Relaxed point defects in Ag2Ga2TeS3 (C2)

Each is one defect in a periodic cell, named by the atoms that it adds and removes. Nearby atoms may have rearranged, and its site needn't be the most stable one. Unless it was free, the lattice is the bulk crystal's, which may come from another functional.

One S vacancy (Ag12Ga12S17Te6, charge +2), loosely relaxed in r2SCAN:
47
Lattice="3.3177 -8.698 5.3261 3.3177 8.698 5.3261 -5.4901 0 10.7671" pbc="T T T"
S 1.171 -1.725 3.708
Ag -0.588 -0.251 4.74
Te 3.164 1.309 5.191
Te 3.25 -4.622 5.335
Te 2.868 6.871 5.376
Ag 1.194 -2.785 6.044
Ga 3.553 -6.674 6.804
Ag 1.305 2.563 6.78
S -0.616 1.065 6.972
Ga 3.763 -0.135 7.3
Ga 3.872 5.499 7.388
S 1.973 -1.417 8.015
S 1.963 -7.356 8.189
S 2.024 4.395 8.175
Ga 0.107 -5.989 8.631
Ga 0.03 -0.301 8.699
Ga 0.112 5.587 8.663
S 4.458 1.293 8.965
S -1.579 4.108 9.122
S -1.665 -1.778 9.214
Ag -3.723 -0.414 9.877
Ag 2.661 2.721 10.064
Ag 2.401 -2.387 10.216
Te 0.84 -4.622 10.692
Te 0.497 1.192 10.77
Te 0.523 6.993 10.778
Ag 4.47 0.414 11.323
Ag -1.572 2.994 11.435
Ag -1.235 -2.943 11.47
S -3.238 1.073 12.083
S 2.876 4.115 12.233
S 2.888 -1.483 12.434
Ga 1.094 -6.078 12.818
Ga 1.153 5.501 12.785
Ga 1.061 -0.175 12.903
S -0.789 -7.234 13.43
S -0.816 4.436 13.39
S -0.747 -1.454 13.476
Ga -2.089 6.234 13.784
Ga -2.629 -5.955 13.881
Ga -2.662 -0.269 13.907
S 1.651 1.368 14.516
Ag -0.062 -3.073 15.34
Ag -0.161 2.927 15.36
Ag 1.818 0.128 16.717
S 0.008 -1.569 17.461
S 0.14 4.201 17.532

One S vacancy (Ag12Ga12S17Te6, charge -2), loosely relaxed in r2SCAN:
47
Lattice="3.3177 -8.698 5.3261 3.3177 8.698 5.3261 -5.4901 0 10.7671" pbc="T T T"
Ga 0.494 2.158 2.546
S 1.085 -1.646 3.8
S 1.148 4.232 3.773
Ag -0.752 0.477 4.014
Te 3.301 1.168 5.306
Te 3.188 7.168 5.446
Te 3.314 -4.903 5.583
Ag 1.326 -2.999 5.99
Ag 1.206 2.928 5.989
S -0.551 1.22 6.879
Ga 3.798 -0.194 7.447
Ga 3.807 5.601 7.443
S 1.944 -1.45 8.013
S 1.945 4.345 8.012
Ga 0.093 -0.192 8.582
Ga 0.086 5.6 8.591
S -1.647 4.171 9.109
S -1.651 -1.591 9.155
S 4.442 1.213 9.151
Ag 2.549 -3 10.041
Ag 2.686 2.928 10.03
Ag -3.445 0.036 10.096
Te 0.56 -4.904 10.448
Te 0.726 7.165 10.584
Te 0.591 1.167 10.724
Ag -1.358 -3.066 11.272
Ag -1.403 3.03 11.438
Ag 4.61 0.452 11.987
S 2.797 -1.655 12.232
S -3.004 1.202 12.35
S 2.742 4.207 12.258
Ga 1.071 -6.007 12.729
Ga 1.114 5.694 12.742
Ga 0.981 -0.347 12.838
S -0.798 -7.205 13.402
S -0.801 -1.684 13.403
S -0.798 4.556 13.399
Ga 3.41 2.137 13.501
Ga -2.583 -0.344 13.962
Ga -2.672 -6.008 14.071
Ga -2.702 5.708 14.062
S 1.409 1.192 14.455
Ag -0.19 3.027 15.358
Ag -0.245 -3.08 15.537
Ag 1.867 0.022 16.707
S 0.056 -1.589 17.642
S 0.046 4.168 17.69

One S vacancy (Ag12Ga12S17Te6, charge +1, atomic moments summing to 0.7 μB), loosely relaxed in r2SCAN:
47
Lattice="3.3177 -8.698 5.3261 3.3177 8.698 5.3261 -5.4901 0 10.7671" pbc="T T T"
S 1.156 -1.726 3.692
Ag -0.57 -0.255 4.781
Te 3.104 1.369 5.167
Te 2.659 6.563 5.253
Te 3.236 -4.638 5.358
Ag 1.234 -2.74 6.046
Ga 3.512 -6.753 6.745
Ag 1.27 2.631 6.786
S -0.623 1.073 7.014
Ga 3.763 -0.097 7.254
Ga 3.788 5.536 7.349
S 1.978 -1.383 8.022
S 1.971 -7.364 8.213
S 2.003 4.394 8.257
Ga 0.117 -5.991 8.651
Ga 0.031 -0.321 8.731
Ga 0.092 5.602 8.702
S 4.457 1.283 8.978
S -1.603 4.111 9.134
S -1.641 -1.806 9.225
Ag -3.802 -0.432 9.922
Ag 2.668 2.678 10.103
Ag 2.603 -2.421 10.169
Te 0.889 -4.572 10.687
Te 0.478 1.199 10.79
Te 0.527 7.008 10.823
Ag 4.732 0.218 11.352
Ag -1.246 -2.977 11.484
Ag -1.578 3.009 11.469
S -3.264 1.028 12.049
S 2.936 4.108 12.238
S 2.867 -1.492 12.454
Ga 1.074 -6.059 12.814
Ga 1.164 5.43 12.804
Ga 1.058 -0.168 12.918
S -0.816 -7.191 13.414
S -0.805 4.441 13.371
S -0.763 -1.448 13.472
Ga -1.693 6.624 13.581
Ga -2.666 -5.931 13.891
Ga -2.676 -0.268 13.907
S 1.644 1.382 14.531
Ag -0.082 -3.067 15.345
Ag -0.194 2.967 15.349
Ag 1.747 0.106 16.725
S -0.111 -1.58 17.418
S 0.096 4.218 17.551

One S vacancy (Ag12Ga12S17Te6, charge -1, atomic moments summing to 0.7 μB), loosely relaxed in r2SCAN:
47
Lattice="3.3177 -8.698 5.3261 3.3177 8.698 5.3261 -5.4901 0 10.7671" pbc="T T T"
Ga 0.445 2.246 2.357
S 1.036 -1.587 3.796
S 1.087 4.151 3.757
Ag -0.784 0.5 3.937
Te 3.152 7.116 5.417
Te 3.304 -4.828 5.525
Ag 1.303 -2.945 5.983
Ag 1.22 2.905 5.998
S -0.553 1.207 6.849
Ga 3.791 5.605 7.444
Ga 3.811 -0.206 7.464
S 1.946 -1.448 8.014
S 1.945 4.335 8.014
Ga 0.082 -0.205 8.565
Ga 0.101 5.605 8.589
S -1.653 -1.618 9.141
S -1.647 4.185 9.096
S 4.446 1.201 9.186
Ag 2.568 -2.955 10.048
Ag 2.672 2.902 10.027
Ag -3.472 -0.016 10.084
Te 0.564 -4.834 10.51
Te 0.757 7.116 10.613
Te 0.549 1.179 10.713
Ag -1.403 -3.016 11.297
Ag -1.458 3.013 11.427
Ag 4.655 0.484 12.061
S 2.848 -1.597 12.233
S -3.086 1.195 12.337
S 2.804 4.13 12.279
Ga 1.081 -6.029 12.748
Ga 0.998 -0.323 12.812
Ga 1.133 5.62 12.761
S -0.798 -7.218 13.401
S -0.801 -1.634 13.401
S -0.797 4.492 13.398
Ga 3.456 2.222 13.685
Ga -2.599 -0.32 13.988
Ga -2.722 5.629 14.042
Ga -2.68 -6.03 14.051
S 1.488 1.184 14.467
Ag -0.133 3.012 15.369
Ag -0.201 -3.029 15.508
Te -2.148 1.182 16.085
Ag 1.889 -0.029 16.72
S 0.057 -1.619 17.656
S 0.046 4.182 17.704

One Te vacancy (Ag12Ga12S18Te5, charge +2), loosely relaxed in r2SCAN:
47
Lattice="3.3177 -8.698 5.3261 3.3177 8.698 5.3261 -5.4901 0 10.7671" pbc="T T T"
Ga 0.613 2.361 2.705
S 1.139 -1.704 3.741
S 1.036 4.253 3.778
Ag -0.629 0.002 4.626
Ag 0.937 -2.611 6.016
Ag 1.229 2.89 5.982
S -0.532 1.254 6.919
Ga 3.74 -0.299 7.419
Ga 3.736 5.533 7.421
S 1.912 -7.262 7.931
S 1.91 -1.494 8.034
S 1.909 4.305 8.009
Ga 0.073 -6.016 8.621
Ga 0.07 -0.218 8.596
Ga 0.06 5.547 8.624
S 4.397 1.264 9.024
S -1.665 -1.631 9.101
S -1.712 4.157 9.165
Ag 2.624 2.901 10.009
Ag 2.583 -2.801 10.087
Ag -3.394 -0.06 10.137
Te 0.571 -4.603 10.709
Te 0.568 1.187 10.705
Te 0.573 6.995 10.707
Ag -1.439 -2.798 11.324
Ag 4.546 -0.056 11.279
Ag -1.486 2.905 11.396
S 2.853 4.152 12.241
S 2.81 -1.628 12.307
S -3.261 1.267 12.382
Ga 1.067 -6.019 12.792
Ga 1.073 -0.219 12.814
Ga 1.084 5.544 12.785
S -0.77 -1.491 13.376
S -0.763 4.299 13.401
S -0.768 -7.264 13.487
Ga -2.597 -0.291 13.991
Ga -2.588 5.533 13.987
S 1.675 1.253 14.49
Ag 0.202 -2.609 15.393
Ag -0.076 2.896 15.44
Te -2.17 1.16 16.092
Te -2.174 6.983 16.088
Ag 1.782 0.01 16.786
S 0.115 4.253 17.642
S 0.015 -1.7 17.669
Ga 0.53 2.355 18.706

One Te vacancy (Ag12Ga12S18Te5, charge -2), relaxed in r2SCAN:
47
Lattice="3.3177 -8.698 5.3261 3.3177 8.698 5.3261 -5.4901 0 10.7671" pbc="T T T"
S 1.194 -1.788 3.84
S 1.198 4.181 3.922
Ag -0.58 0.018 4.46
Te 3.312 1.174 5.318
Te 3.31 7.152 5.316
Ag 1.972 -4.188 5.451
Ag 1.268 2.862 6.153
S -0.352 -4.473 6.937
S -0.578 1.247 6.94
Ga 3.894 -5.583 7.204
Ga 3.789 -0.297 7.427
Ga 3.79 5.635 7.378
S 2.052 -7.064 7.94
S 1.895 -1.513 7.9
S 1.881 4.446 8.064
Ga 0.128 -6.031 8.586
Ga 0.125 -0.241 8.582
Ga -0.023 5.642 8.644
S 4.416 1.243 9.005
S -1.64 -1.61 9.169
Ag 2.665 -2.867 9.915
Ag -3.368 0.166 10.047
Ag 2.745 2.942 10.005
Te 0.572 -4.577 10.707
Te 0.586 1.239 10.696
Te 0.58 7.129 10.709
Ag 4.505 0.171 11.358
Ag -1.57 2.907 11.399
Ag -1.519 -2.878 11.504
S 2.776 -1.606 12.246
S -3.305 1.283 12.382
Ga 1.007 -6.025 12.833
Ga 1.016 -0.226 12.823
Ga 1.169 5.635 12.772
S -0.737 4.438 13.338
S -0.916 -7.055 13.477
S -0.772 -1.479 13.488
Ga -2.67 -0.263 13.96
Ga -2.647 5.62 14.029
Ga -2.806 -5.606 14.203
S 1.496 -4.464 14.482
S 1.719 1.242 14.481
Ag -0.123 2.864 15.262
Ag -0.722 -4.101 16.036
Ag 1.753 0.008 16.967
S -0.064 4.186 17.483
S -0.034 -1.799 17.561

One Te vacancy (Ag12Ga12S18Te5, charge +1, atomic moments summing to 0.6 μB), loosely relaxed in r2SCAN:
47
Lattice="3.3177 -8.698 5.3261 3.3177 8.698 5.3261 -5.4901 0 10.7671" pbc="T T T"
Ga 0.636 2.154 3.065
S 1.101 -1.682 3.724
Ag -0.601 0.116 4.591
Te 3.311 1.103 5.324
Te 3.315 7.008 5.325
Ag 1.225 2.91 5.84
Ag 0.922 -2.621 5.98
S -0.494 1.272 6.935
Ga 3.741 5.529 7.402
Ga 3.724 -0.324 7.45
S 1.844 -7.25 7.839
S 1.893 -1.536 8.03
S 1.901 4.293 7.961
Ga 0.069 -6.035 8.591
Ga 0.073 -0.233 8.588
Ga 0.09 5.564 8.627
S 4.368 1.293 8.946
S 4.31 -4.383 9.014
S -1.681 -1.62 9.088
S -1.671 4.173 9.173
Ag 2.614 2.901 9.994
Ag 2.576 -2.81 10.128
Ag -3.351 -0.033 10.265
Te 0.565 -4.635 10.71
Te 0.562 1.181 10.703
Te 0.575 7.063 10.705
Ag 4.504 -0.014 11.148
Ag -1.448 -2.799 11.29
Ag -1.483 2.913 11.412
S 2.82 4.165 12.231
S 2.831 -1.609 12.316
S -3.169 -4.385 12.396
S -3.229 1.292 12.464
Ga 1.075 -6.04 12.824
Ga 1.074 -0.228 12.819
Ga 1.056 5.556 12.778
S -0.745 -1.53 13.384
S -0.757 4.291 13.448
S -0.689 -7.248 13.591
Ga -2.579 -0.322 13.965
Ga -2.593 5.532 14.012
S 1.645 1.269 14.475
Ag 0.222 -2.623 15.432
Ag -0.081 2.902 15.566
Ag 1.758 0.116 16.832
S 0.048 -1.682 17.689
Ga 0.51 2.135 18.325

One Te vacancy (Ag12Ga12S18Te5, charge -1, atomic moments summing to 0.7 μB), relaxed in r2SCAN:
47
Lattice="3.3177 -8.698 5.3261 3.3177 8.698 5.3261 -5.4901 0 10.7671" pbc="T T T"
S 1.081 4.082 3.531
S 1.12 -1.681 3.77
Ag -0.635 0.075 4.607
Ag 1.186 3.004 5.873
Ag 1.063 -2.679 6.03
Ga 3.683 -5.866 6.786
S -0.502 1.254 6.955
Ga 3.828 5.502 7.431
Ga 3.821 -0.194 7.463
S 1.968 -7.212 7.919
S 1.971 -1.477 8.04
S 1.895 4.329 7.992
Ga 0.114 -6.088 8.565
Ga 0.096 -0.258 8.607
Ga 0.046 5.544 8.63
S -1.595 -1.724 9.153
S 4.447 1.188 9.174
S -1.716 4.143 9.201
Ag 2.675 2.857 9.934
Ag 2.749 -3.038 9.983
Ag -3.376 -0.085 10.016
Te 0.57 -4.647 10.703
Te 0.568 1.187 10.705
Te 0.574 7.023 10.707
Ag -1.597 -3.036 11.438
Ag 4.532 -0.095 11.397
Ag -1.541 2.856 11.47
S -3.316 1.194 12.239
S 2.856 4.137 12.207
S 2.738 -1.721 12.258
Ga 1.03 -6.082 12.843
Ga 1.047 -0.255 12.802
Ga 1.097 5.541 12.783
S -0.832 -1.469 13.371
S -0.75 4.323 13.416
S -0.82 -7.208 13.493
Ga -2.681 -0.185 13.951
Ga -2.681 5.499 13.979
S 1.648 1.251 14.456
Ga -2.548 -5.871 14.624
Ag 0.079 -2.667 15.381
Ag -0.036 3.004 15.538
Te -2.172 1.222 16.092
Te -2.167 6.927 16.088
Ag 1.792 0.079 16.807
S 0.036 -1.675 17.645
S 0.062 4.081 17.878

One Ag vacancy (Ag11Ga12S18Te6, charge -1), loosely relaxed in r2SCAN:
47
Lattice="3.3177 -8.698 5.3261 3.3177 8.698 5.3261 -5.4901 0 10.7671" pbc="T T T"
S 1.009 -1.635 3.707
S 1.088 4.138 3.744
Te 3.273 -4.612 5.33
Te 3.284 1.18 5.296
Te 3.284 6.974 5.314
Ag 1.197 -2.82 5.967
Ag 1.172 2.836 6.039
S -0.596 1.206 6.915
Ga 3.743 -6.077 7.439
Ga 3.799 -0.229 7.409
Ga 3.815 5.542 7.421
S 1.931 -1.441 8.009
S 1.934 4.32 7.983
S 1.955 -7.309 8.114
Ga 0.117 -6.064 8.609
Ga 0.053 -0.204 8.591
Ga 0.134 5.605 8.676
S 4.41 1.237 9.091
S -1.647 -1.655 9.169
S -1.639 4.202 9.189
Ag 2.639 -2.89 10.004
Ag 2.655 2.943 10.011
Ag -3.445 -0.006 10.057
Te 0.575 -4.619 10.732
Te 0.594 1.182 10.722
Te 0.888 7.085 10.654
Ag -1.505 -2.905 11.429
Ag 4.574 0.051 11.414
Ag -1.499 2.887 11.412
S 2.792 -1.659 12.291
S -3.289 1.253 12.312
S 2.803 4.145 12.298
Ga 1.068 -0.243 12.838
Ga 1.07 5.614 12.768
Ga 1.107 -6.024 12.86
S -0.792 -7.235 13.398
S -0.82 -1.446 13.402
S -0.79 4.384 13.362
Ga -2.666 -6.045 13.977
Ga -2.733 -0.273 13.969
Ga -2.676 5.557 13.971
S 1.679 1.231 14.506
Ag -0.121 2.883 15.325
Ag -0.138 -2.882 15.407
Ag 2.009 -0.128 16.731
S 0.077 -1.624 17.643
S 0.033 4.106 17.614

One Ga vacancy (Ag12Ga11S18Te6, charge -3), relaxed in r2SCAN:
47
Lattice="3.3177 -8.698 5.3261 3.3177 8.698 5.3261 -5.4901 0 10.7671" pbc="T T T"
S 1.117 -1.682 3.79
Ag -0.688 0.122 4.542
Te 3.193 1.153 5.292
Te 3.4 -4.963 5.55
Ag 1.49 -3.072 5.945
Ag 1.22 3.137 5.858
S -0.48 1.288 6.924
Ga 3.803 -0.221 7.385
Ga 3.804 5.607 7.421
S 1.884 -7.17 7.987
S 1.948 -1.478 7.992
S 1.952 4.343 8.021
Ga 0.057 -6.164 8.611
Ga 0.118 -0.227 8.565
Ga 0.072 5.543 8.624
S 4.381 -4.492 8.938
S 4.429 1.26 9.027
S -1.637 -1.618 9.131
S -1.639 4.126 9.186
Ag 2.767 -2.933 10.03
Ag -3.276 0.142 10.119
Ag 2.732 2.941 10.055
Te 0.56 -4.622 10.694
Te 0.625 1.174 10.709
Te 0.637 7.001 10.7
Ag -1.486 -2.89 11.41
Ag 4.586 0.104 11.38
Ag -1.567 2.784 11.501
S 2.801 -1.67 12.284
S 2.794 4.158 12.331
S -3.293 1.191 12.371
Ga 1.075 -6.024 12.812
Ga 1.055 -0.276 12.832
Ga 1.06 5.556 12.818
S -0.79 -7.231 13.369
S -0.835 4.415 13.388
S -0.743 -1.544 13.455
Ga -2.635 -0.267 13.867
Ga -2.621 -5.915 14.057
Ga -2.76 5.6 14.066
S 1.523 1.252 14.495
Ag -0.283 2.925 15.379
Ag -0.375 -3.058 15.478
Te -2.115 7.087 16.099
Ag 1.854 -0.005 16.722
S 0.068 -1.609 17.643
S 0.027 4.167 17.62

One Ga vacancy (Ag12Ga11S18Te6, charge -2, atomic moments summing to 0.7 μB), relaxed in r2SCAN:
47
Lattice="3.3177 -8.698 5.3261 3.3177 8.698 5.3261 -5.4901 0 10.7671" pbc="T T T"
S 1.068 4.184 3.598
S 1.12 -1.668 3.801
Ag -0.662 0.179 4.452
Te 3.21 1.191 5.3
Te 3.369 -4.928 5.62
Ag 1.22 3.159 5.863
Ag 1.441 -3.029 5.956
S -0.495 1.278 6.9
Ga 3.792 -0.218 7.381
Ga 3.795 5.596 7.441
S 1.917 -7.11 7.851
S 1.955 -1.477 8.004
S 1.93 4.344 8.026
Ga 0.073 -6.124 8.563
Ga 0.111 -0.226 8.555
Ga 0.055 5.551 8.635
S -1.622 -1.632 9.137
S 4.404 1.229 9.068
S -1.668 4.124 9.19
Ag 2.793 -2.959 10.043
Ag 2.684 2.926 10.042
Ag -3.272 0.099 10.117
Te 0.562 -4.633 10.678
Te 0.608 1.162 10.709
Te 0.646 7.041 10.682
Ag -1.489 -2.907 11.42
Ag 4.559 0.002 11.375
Ag -1.538 2.8 11.502
S 2.774 -1.685 12.279
S -3.29 1.215 12.337
S 2.79 4.179 12.288
Ga 1.066 -6.036 12.801
Ga 1.039 -0.28 12.834
Ga 1.061 5.583 12.808
S -0.8 -7.242 13.394
S -0.808 4.404 13.394
S -0.777 -1.54 13.471
Ga -2.65 -0.221 13.876
Ga -2.652 -5.988 14.092
Ga -2.736 5.563 14.078
S 1.571 1.252 14.479
Ag -0.218 2.932 15.405
Ag -0.27 -3.023 15.517
Te -2.098 7.055 16.103
Ag 1.832 -0.002 16.73
S 0.059 -1.631 17.652
S 0.036 4.154 17.699

One interstitial S atom (Ag12Ga12S19Te6, charge -2), loosely relaxed in r2SCAN:
49
Lattice="3.3177 -8.698 5.3261 3.3177 8.698 5.3261 -5.4901 0 10.7671" pbc="T T T"
S 1.195 4.157 3.756
S 1.101 -1.723 3.85
Ag -0.67 0.019 4.44
Te 3.293 7.005 5.313
Te 3.239 1.193 5.398
Ag 1.187 3.013 6.031
Ag 1.343 -3.002 6.129
S -0.57 1.29 6.724
Ga 3.914 -5.979 7.41
Ga 3.822 5.591 7.417
Ga 3.682 -0.085 7.624
S 1.992 -7.116 7.896
S 1.894 4.461 7.957
S 1.82 -1.345 8.064
Ga 0.031 -5.967 8.363
Ga -0.035 5.653 8.425
Ga -0.097 -0.146 8.468
S -1.772 -1.565 8.908
S 4.302 1.431 9.245
Ag 2.546 -3.119 9.818
Ag 2.401 2.952 9.929
Ag -3.43 0.02 10.059
Te 0.333 -4.601 10.531
Te 0.607 7.083 10.535
Te 0.28 1.298 10.624
Ag -1.706 -2.721 11.242
Ag 4.582 0.004 11.368
S -1.612 4.853 11.849
S 2.753 -1.676 11.952
S 2.671 4.221 12.1
S -3.264 1.135 12.404
Ga 1.02 -0.282 12.527
Ga 1.016 -5.994 12.607
Ga 0.665 5.378 12.659
Ag -1.212 2.561 12.813
S -0.839 -7.201 13.365
S -0.787 -1.491 13.37
Ga -2.374 5.374 13.936
Ga -2.676 -5.962 14.09
Ga -2.667 -0.332 14.073
S 1.643 -4.537 14.184
S 1.995 0.955 14.212
S -0.186 4.362 14.561
Ag 0.181 2.037 15.425
Ag 0.075 -2.468 15.557
Te -1.956 -4.501 16.094
Ag 1.729 -0.111 16.792
S 0.019 4.13 17.749
S -0.109 -1.424 17.95

One interstitial S atom (Ag12Ga12S19Te6, charge -1, atomic moments summing to 0.7 μB), loosely relaxed in r2SCAN:
49
Lattice="3.3177 -8.698 5.3261 3.3177 8.698 5.3261 -5.4901 0 10.7671" pbc="T T T"
S 1.096 -1.771 3.736
S 1.041 4.186 3.731
Ag -0.739 -0.184 4.575
Te 3.154 1.277 5.308
Ag 1.086 3.06 6.014
Ag 1.344 -2.785 6.103
S -0.569 1.246 6.766
Ga 3.811 5.549 7.295
Ga 3.881 -6.025 7.405
Ga 3.663 0.005 7.505
S 2.03 -7.251 7.992
S 1.933 4.415 7.958
S 1.874 -1.294 8.081
Ga 0.139 -6.042 8.472
Ga 0.03 5.603 8.49
Ga -0.003 -0.077 8.561
S -1.596 4.101 8.9
S -1.621 -1.555 9.084
S 4.34 1.421 9.177
Ag 2.51 -2.991 9.921
Ag -3.453 -0.026 10.04
Ag 2.511 2.987 9.971
Te 0.383 -4.607 10.588
Te 0.409 1.334 10.71
Te 0.499 6.93 10.719
Ag 4.618 0.039 11.338
Ag -1.63 -2.767 11.382
S -2.061 4.665 11.811
S 2.816 -1.651 12.087
S 2.904 4.176 12.169
S -3.273 1.12 12.352
Ga 1.037 -6.018 12.633
Ga 1.081 -0.262 12.637
Ag -1.185 2.541 12.724
Ga 1.137 5.499 12.83
S -0.806 -7.203 13.401
S -0.774 -1.447 13.403
Ga -2.71 5.546 13.754
Ga -2.671 -5.967 14.005
Ga -2.701 -0.316 14.044
S -0.278 4.399 14.176
S 1.935 1.021 14.346
Ag -0.007 -2.821 15.367
Ag 0.138 2.274 15.524
Te -2.236 6.971 15.962
Te -2.139 -4.56 16.091
Ag 1.736 0.032 16.786
S 0.042 4.101 17.605
S -0.169 -1.353 17.706

One interstitial Te atom (Ag12Ga12S18Te7, charge -2), relaxed in r2SCAN:
49
Lattice="3.3177 -8.698 5.3261 3.3177 8.698 5.3261 -5.4901 0 10.7671" pbc="T T T"
S 1.16 4.171 3.797
S 1.109 -1.777 3.892
Ag -0.652 0.013 4.321
Te 3.191 1.216 5.352
Te 3.302 7.021 5.383
Ag 1.153 3.03 6.04
Ag 1.443 -3.054 6.148
S -0.553 1.264 6.658
Ga 3.924 -5.969 7.439
Ga 3.828 5.539 7.462
Ga 3.718 -0.032 7.59
S 1.97 -7.085 7.868
S 1.885 -1.343 8.015
S 1.885 4.436 7.963
Ga 0.012 -5.976 8.371
Ga -0.023 -0.148 8.39
Ga -0.02 5.672 8.408
S -1.71 -1.532 8.843
S 4.256 1.445 9.269
Ag 2.489 -3.11 9.811
Ag -3.405 -0.017 10.013
Ag 2.324 2.95 9.966
Te 0.295 -4.603 10.528
Te 0.633 7.132 10.48
Te 0.227 1.276 10.58
Ag -1.769 -2.755 11.203
Ag 4.555 0.011 11.367
Te -1.647 4.677 11.735
S 2.743 -1.673 11.935
S 2.727 4.228 12.098
S -3.357 1.047 12.41
Ga 0.998 -0.305 12.485
Ga 1.028 -6.041 12.557
Ga 0.783 5.403 12.702
Ag -1.188 2.306 12.971
S -0.815 -1.519 13.33
S -0.833 -7.214 13.361
Ga -2.682 -6.001 14.145
S 1.625 -4.512 14.064
Ga -2.691 -0.377 14.077
Ga -2.303 5.319 14.129
S 1.866 1.01 14.173
S -0.046 4.495 14.703
Ag 0.132 2.148 15.496
Ag -0.108 -2.138 15.643
Te -1.862 -4.51 16.098
Ag 1.779 -0.045 16.707
S 0.017 4.07 17.801
S -0.028 -1.319 18.011

One interstitial Te atom (Ag12Ga12S18Te7, charge -1, atomic moments summing to 0.7 μB), loosely relaxed in r2SCAN:
49
Lattice="3.3177 -8.698 5.3261 3.3177 8.698 5.3261 -5.4901 0 10.7671" pbc="T T T"
S 1.099 4.192 3.75
S 1.083 -1.812 3.805
Ag -0.615 0.011 4.437
Te 3.154 1.172 5.344
Te 3.291 7.008 5.291
Ag 1.124 3.032 5.988
Ag 1.383 -2.967 6.116
S -0.552 1.265 6.759
Ga 3.894 -5.986 7.412
Ga 3.795 5.531 7.356
Ga 3.674 -0.044 7.575
S 1.99 -7.155 7.91
S 1.885 4.409 7.942
S 1.875 -1.369 8.051
Ga 0.052 -6.004 8.418
Ga 0.035 5.699 8.419
Ga -0.008 -0.155 8.495
S -1.686 -1.58 8.95
S 4.29 1.462 9.196
Ag 2.504 -3.048 9.91
Ag 2.361 2.937 9.958
Ag -3.395 -0.009 10.066
Te 0.362 -4.64 10.563
Te 0.26 1.284 10.637
Te 0.662 7.107 10.565
Ag -1.668 -2.781 11.242
Ag 4.604 0.068 11.305
Te -1.702 4.525 11.647
S 2.801 -1.592 11.993
S 2.791 4.185 12.104
S -3.298 1.099 12.409
Ga 1.027 -6.054 12.628
Ga 1.028 -0.259 12.564
Ga 0.933 5.457 12.684
Ag -1.18 2.33 13.191
S -0.811 -1.481 13.319
S -0.816 -7.243 13.39
Ga -2.537 5.486 13.913
Ga -2.721 -0.393 14.043
Ga -2.657 -5.988 14.057
S 1.583 -4.388 14.054
S 1.844 1.051 14.277
S -0.194 4.389 14.397
Ag -0.129 -2.329 15.558
Ag 0.16 2.218 15.763
Te -1.987 -4.53 16.07
Ag 1.792 -0.047 16.709
S 0.052 4.103 17.682
S -0.069 -1.339 17.88

One interstitial Ag atom (Ag13Ga12S18Te6, charge +1), loosely relaxed in r2SCAN:
49
Lattice="3.3177 -8.698 5.3261 3.3177 8.698 5.3261 -5.4901 0 10.7671" pbc="T T T"
S 1.094 -1.628 3.754
S 1.058 3.959 3.85
Ag -0.748 -0.102 4.662
Te 3.243 6.892 5.335
Te 3.32 -4.614 5.391
Ag 1.279 -2.807 5.991
Ag 1.344 2.812 6.144
S -0.511 1.2 6.86
Ga 3.808 -6.131 7.432
Ga 3.83 -0.312 7.45
Ga 3.813 5.544 7.469
S 1.939 -7.311 8.001
S 1.953 -1.489 8.036
S 1.967 4.333 8.077
Ga 0.128 -5.994 8.452
Ga 0.08 -0.261 8.544
Ga 0.082 5.551 8.557
S -1.677 -1.691 9.048
S 4.452 1.197 9.082
S -1.615 4.121 9.097
Ag 2.632 -3.016 9.954
Ag 2.628 2.761 9.992
Ag -3.39 -0.169 10.287
Te 0.49 -4.626 10.648
Te 0.495 1.138 10.652
Te 0.418 7.001 10.69
Ag 4.537 0.011 11.34
Ag -1.544 -2.808 11.354
Ag -1.496 2.966 11.376
S 2.851 4.188 12.128
S 2.812 -1.714 12.185
S -3.202 1.234 12.351
Ga 1.154 -6.021 12.739
Ga 1.047 -0.355 12.687
Ga 1.05 5.475 12.72
Ag -1.087 7.75 13.111
S -0.783 -1.522 13.413
S -0.781 4.248 13.433
S -0.744 -7.141 13.521
Ga -2.618 -0.262 14.01
Ga -2.704 -5.988 14.054
Ga -2.726 5.345 14.056
S 1.635 1.337 14.164
Ag -0.066 -2.971 15.377
Ag -0.036 2.895 15.48
Te -2.074 1.129 16.119
Ag 1.994 0.981 16.499
S -0.004 -1.858 17.716
S 0.073 4.168 17.693

One interstitial Ga atom (Ag12Ga13S18Te6, charge +3), loosely relaxed in r2SCAN:
49
Lattice="3.3177 -8.698 5.3261 3.3177 8.698 5.3261 -5.4901 0 10.7671" pbc="T T T"
S 1.089 -1.722 3.834
Ag -0.787 -0.154 4.588
Te 3.318 7.01 5.327
Ag 1.377 -3.39 5.69
Ag 1.235 2.603 6.419
S -0.672 1.084 6.881
Ga 3.851 -6.301 7.405
Ga 3.385 -3.066 7.366
Ga 3.787 5.581 7.425
Ga 3.787 0.088 7.469
S 1.921 -7.325 7.976
S 1.929 4.371 7.997
S 2.02 -1.321 8.088
Ga 0.118 -6.032 8.574
Ga -0.147 -0.247 8.648
Ga 0.055 5.519 8.621
S 4.293 -4.527 8.945
S -1.637 4.07 9.122
S -1.713 -1.757 9.218
S 4.416 1.41 9.185
Ag -3.411 0.005 9.993
Ag 2.624 3.073 10.052
Ag 2.419 -2.581 10.231
Te 0.628 1.176 10.645
Te 0.646 -4.622 10.671
Te 0.405 6.966 10.742
Ag 4.543 -0.041 11.298
Ag -1.531 2.767 11.341
Ag -1.396 -2.944 11.473
S -3.205 1.079 12.339
S 2.855 4.215 12.279
S 2.826 -1.555 12.416
Ga 1.046 -6.053 12.769
Ga 1.027 -0.196 12.809
Ga 1.028 5.557 12.797
S -0.825 4.268 13.307
S -0.852 -7.255 13.374
S -0.752 -1.49 13.445
Ga -2.694 -5.998 13.857
Ga -2.632 -0.347 14.056
Ga -2.545 5.489 14.092
S 1.602 1.389 14.375
Ag 0.379 -2.562 15.417
Ag -0.078 3.046 15.389
Te -1.734 -4.74 16.028
Te -2.166 1.295 16.023
Ag 1.935 0.29 16.569
S 0.053 4.218 17.62
S -0.211 -1.727 17.775
